Relaxed structures: Tl(0001) on Y2SiO5(001) (X2 oxyorthosilicate structure)

The metal film is strained to fit the substrate, and the learned potential PET-MAD placed it. DFT then relaxed the substrate's upper half and the film's two nearest planes, with the rest of the film rigid.

The strained film alone (56 Tl atoms), relaxed in r2SCAN+rVV10:
56
Lattice="-10.7612 6.0694 0 -2.3 -12.1388 0 0 0 29.6848" pbc="T T F"
Tl -11.681 -4.509 15.715
Tl -2.983 -3.632 15.693
Tl -7.388 -8.86 15.794
Tl -5.186 -6.261 15.844
Tl -6.244 -2.775 15.824
Tl -7.288 0.693 15.792
Tl -8.324 4.151 15.778
Tl -4.157 -9.705 15.854
Tl -1.935 -7.111 15.868
Tl -9.453 -1.905 15.881
Tl -0.79 -1.037 15.865
Tl -4.033 -0.185 15.947
Tl -10.517 1.583 15.915
Tl -8.42 -5.388 15.963
Tl -2.873 -11.325 18.533
Tl -10.425 -6.122 18.529
Tl -1.755 -5.236 18.541
Tl -4.961 -4.392 18.516
Tl -11.456 -2.696 18.537
Tl -2.791 -1.841 18.533
Tl -6.032 -0.912 18.548
Tl -7.07 2.54 18.525
Tl -3.916 -7.849 18.559
Tl -7.166 -7.02 18.563
Tl -8.192 -3.514 18.588
Tl -9.257 -0.055 18.564
Tl -3.821 1.692 18.576
Tl -10.283 3.435 18.57
Tl -4.064 -9.754 21.13
Tl -7.303 -8.887 21.13
Tl -1.87 -7.153 21.13
Tl -5.109 -6.286 21.13
Tl -8.347 -5.419 21.13
Tl -11.586 -4.552 21.13
Tl -2.914 -3.684 21.13
Tl -6.153 -2.817 21.13
Tl -9.392 -1.95 21.13
Tl -0.72 -1.083 21.13
Tl -3.958 -0.216 21.13
Tl -7.197 0.651 21.13
Tl -10.436 1.518 21.13
Tl -8.242 4.119 21.13
Tl -2.636 -11.199 23.889
Tl -3.681 -7.731 23.889
Tl -6.92 -6.864 23.889
Tl -10.159 -5.997 23.889
Tl -1.486 -5.13 23.889
Tl -4.725 -4.263 23.889
Tl -7.964 -3.395 23.889
Tl -11.203 -2.528 23.889
Tl -2.531 -1.661 23.889
Tl -5.77 -0.794 23.889
Tl -9.009 0.073 23.889
Tl -3.575 1.807 23.889
Tl -6.814 2.674 23.889
Tl -10.053 3.541 23.889

The substrate's slab alone (60 O, 12 Si and 24 Y atoms), relaxed in r2SCAN+rVV10:
96
Lattice="-10.7612 6.0694 0 -2.3 -12.1388 0 0 0 29.6848" pbc="T T F"
O -6.126 -6.316 5.5
O -8.947 -0.247 5.5
O -1.006 -0.247 5.5
Y -3.881 -7.128 5.669
Y -6.701 -1.059 5.669
Y -9.522 5.011 5.669
O -2.956 -9.04 5.752
O -5.777 -2.97 5.752
O -8.597 3.099 5.752
O -11.09 -5.138 6.25
O -3.149 -5.138 6.25
O -5.97 0.931 6.25
Y -4.325 -10.495 6.514
O -8.105 -7.99 6.462
Y -7.146 -4.425 6.514
O -10.925 -1.92 6.462
O -2.985 -1.92 6.462
Y -9.966 1.644 6.514
Si -6.663 -7.388 6.63
Si -9.483 -1.318 6.63
Si -1.542 -1.318 6.63
O -5.413 -8.464 6.711
O -8.233 -2.395 6.711
O -11.054 3.674 6.711
Si -10.447 -5.522 7.696
Si -2.506 -5.522 7.696
Y -12.323 -3.008 7.683
Y -4.382 -3.008 7.683
Si -5.326 0.547 7.696
Y -7.203 3.062 7.683
O -10.838 -7.14 7.769
O -2.897 -7.14 7.769
O -8.87 -5.231 7.824
O -5.717 -1.07 7.769
O -11.691 0.838 7.824
O -3.75 0.838 7.824
O -6.441 -6.542 8.027
O -9.261 -0.473 8.027
O -1.32 -0.473 8.027
O -3.615 -9.806 8.432
O -6.436 -3.737 8.432
O -9.256 2.332 8.432
O -11.341 -4.798 8.832
O -3.4 -4.798 8.832
O -6.22 1.272 8.832
Y -4.737 -7.774 9.018
Y -7.558 -1.705 9.018
Y -10.378 4.365 9.018
Y -7.461 -5.25 9.632
Y -10.282 0.82 9.632
Y -2.341 0.82 9.632
O -8.915 -8.387 9.757
O -11.735 -2.318 9.757
O -3.795 -2.318 9.757
O -5.803 -9.334 10.244
O -8.624 -3.265 10.244
O -0.683 -3.265 10.244
O -5.787 -6.521 10.628
O -8.608 -0.451 10.628
O -0.667 -0.451 10.628
O -3.367 -7.855 10.864
Si -9.718 -7.601 10.92
Si -1.777 -7.601 10.92
O -9.312 -5.986 10.855
O -1.372 -5.986 10.855
O -6.187 -1.785 10.864
Si -4.598 -1.532 10.919
O -4.192 0.084 10.855
O -9.008 4.284 10.864
Y -10.678 -4.023 10.982
Y -2.737 -4.023 10.982
Y -5.558 2.046 10.982
Si -2.735 -11.775 12.038
O -3.98 -10.69 11.966
Si -5.556 -5.705 12.038
O -6.8 -4.621 11.966
Si -8.376 0.364 12.038
O -9.621 1.449 11.966
Y -5.091 -8.681 12.167
O -12.049 -5.124 12.223
O -4.108 -5.124 12.223
Y -7.911 -2.611 12.167
O -6.929 0.946 12.223
Y -10.732 3.458 12.167
O -8.999 -8.019 12.324
O -11.82 -1.95 12.324
O -3.879 -1.95 12.324
O -9.266 -4.092 12.905
O -1.325 -4.092 12.905
O -4.146 1.977 12.905
Y -8.337 -6.001 12.951
Y -11.157 0.069 12.951
Y -3.216 0.069 12.951
O -6.102 -6.786 13.156
O -8.922 -0.717 13.156
O -0.982 -0.717 13.157

The strained film alone (56 Tl atoms), relaxed in r2SCAN+rVV10:
56
Lattice="-10.7612 6.0694 0 -2.3 -12.1388 0 0 0 29.6848" pbc="T T F"
Tl -3.343 -10.335 15.339
Tl -6.581 -9.468 15.339
Tl -4.387 -6.866 15.339
Tl -7.626 -5.999 15.339
Tl -10.865 -5.132 15.339
Tl -2.193 -4.265 15.339
Tl -5.431 -3.398 15.339
Tl -8.67 -2.531 15.339
Tl -11.909 -1.664 15.339
Tl -3.237 -0.797 15.339
Tl -6.476 0.07 15.339
Tl -9.715 0.937 15.339
Tl -7.52 3.538 15.339
Tl -10.759 4.405 15.339
Tl -3.156 -8.478 18.089
Tl -6.395 -7.611 18.089
Tl -9.634 -6.744 18.089
Tl -12.873 -5.877 18.089
Tl -4.2 -5.01 18.089
Tl -7.439 -4.143 18.089
Tl -10.678 -3.276 18.089
Tl -2.006 -2.409 18.089
Tl -5.245 -1.542 18.089
Tl -8.484 -0.675 18.089
Tl -11.723 0.192 18.089
Tl -3.05 1.059 18.089
Tl -6.289 1.926 18.089
Tl -9.528 2.793 18.089
Tl -3.334 -10.363 20.698
Tl -6.573 -9.496 20.698
Tl -4.378 -6.895 20.698
Tl -7.617 -6.028 20.698
Tl -10.856 -5.161 20.698
Tl -2.184 -4.294 20.698
Tl -5.423 -3.427 20.698
Tl -8.662 -2.56 20.698
Tl -11.901 -1.693 20.698
Tl -3.228 -0.826 20.698
Tl -6.467 0.041 20.698
Tl -9.706 0.908 20.698
Tl -7.512 3.51 20.698
Tl -10.751 4.377 20.698
Tl -2.951 -8.34 23.456
Tl -6.19 -7.473 23.456
Tl -9.429 -6.606 23.456
Tl -12.667 -5.739 23.456
Tl -3.995 -4.872 23.456
Tl -7.234 -4.005 23.456
Tl -10.473 -3.138 23.456
Tl -1.801 -2.271 23.456
Tl -5.04 -1.404 23.456
Tl -8.279 -0.537 23.456
Tl -11.517 0.33 23.456
Tl -2.845 1.197 23.456
Tl -6.084 2.065 23.456
Tl -9.323 2.932 23.456
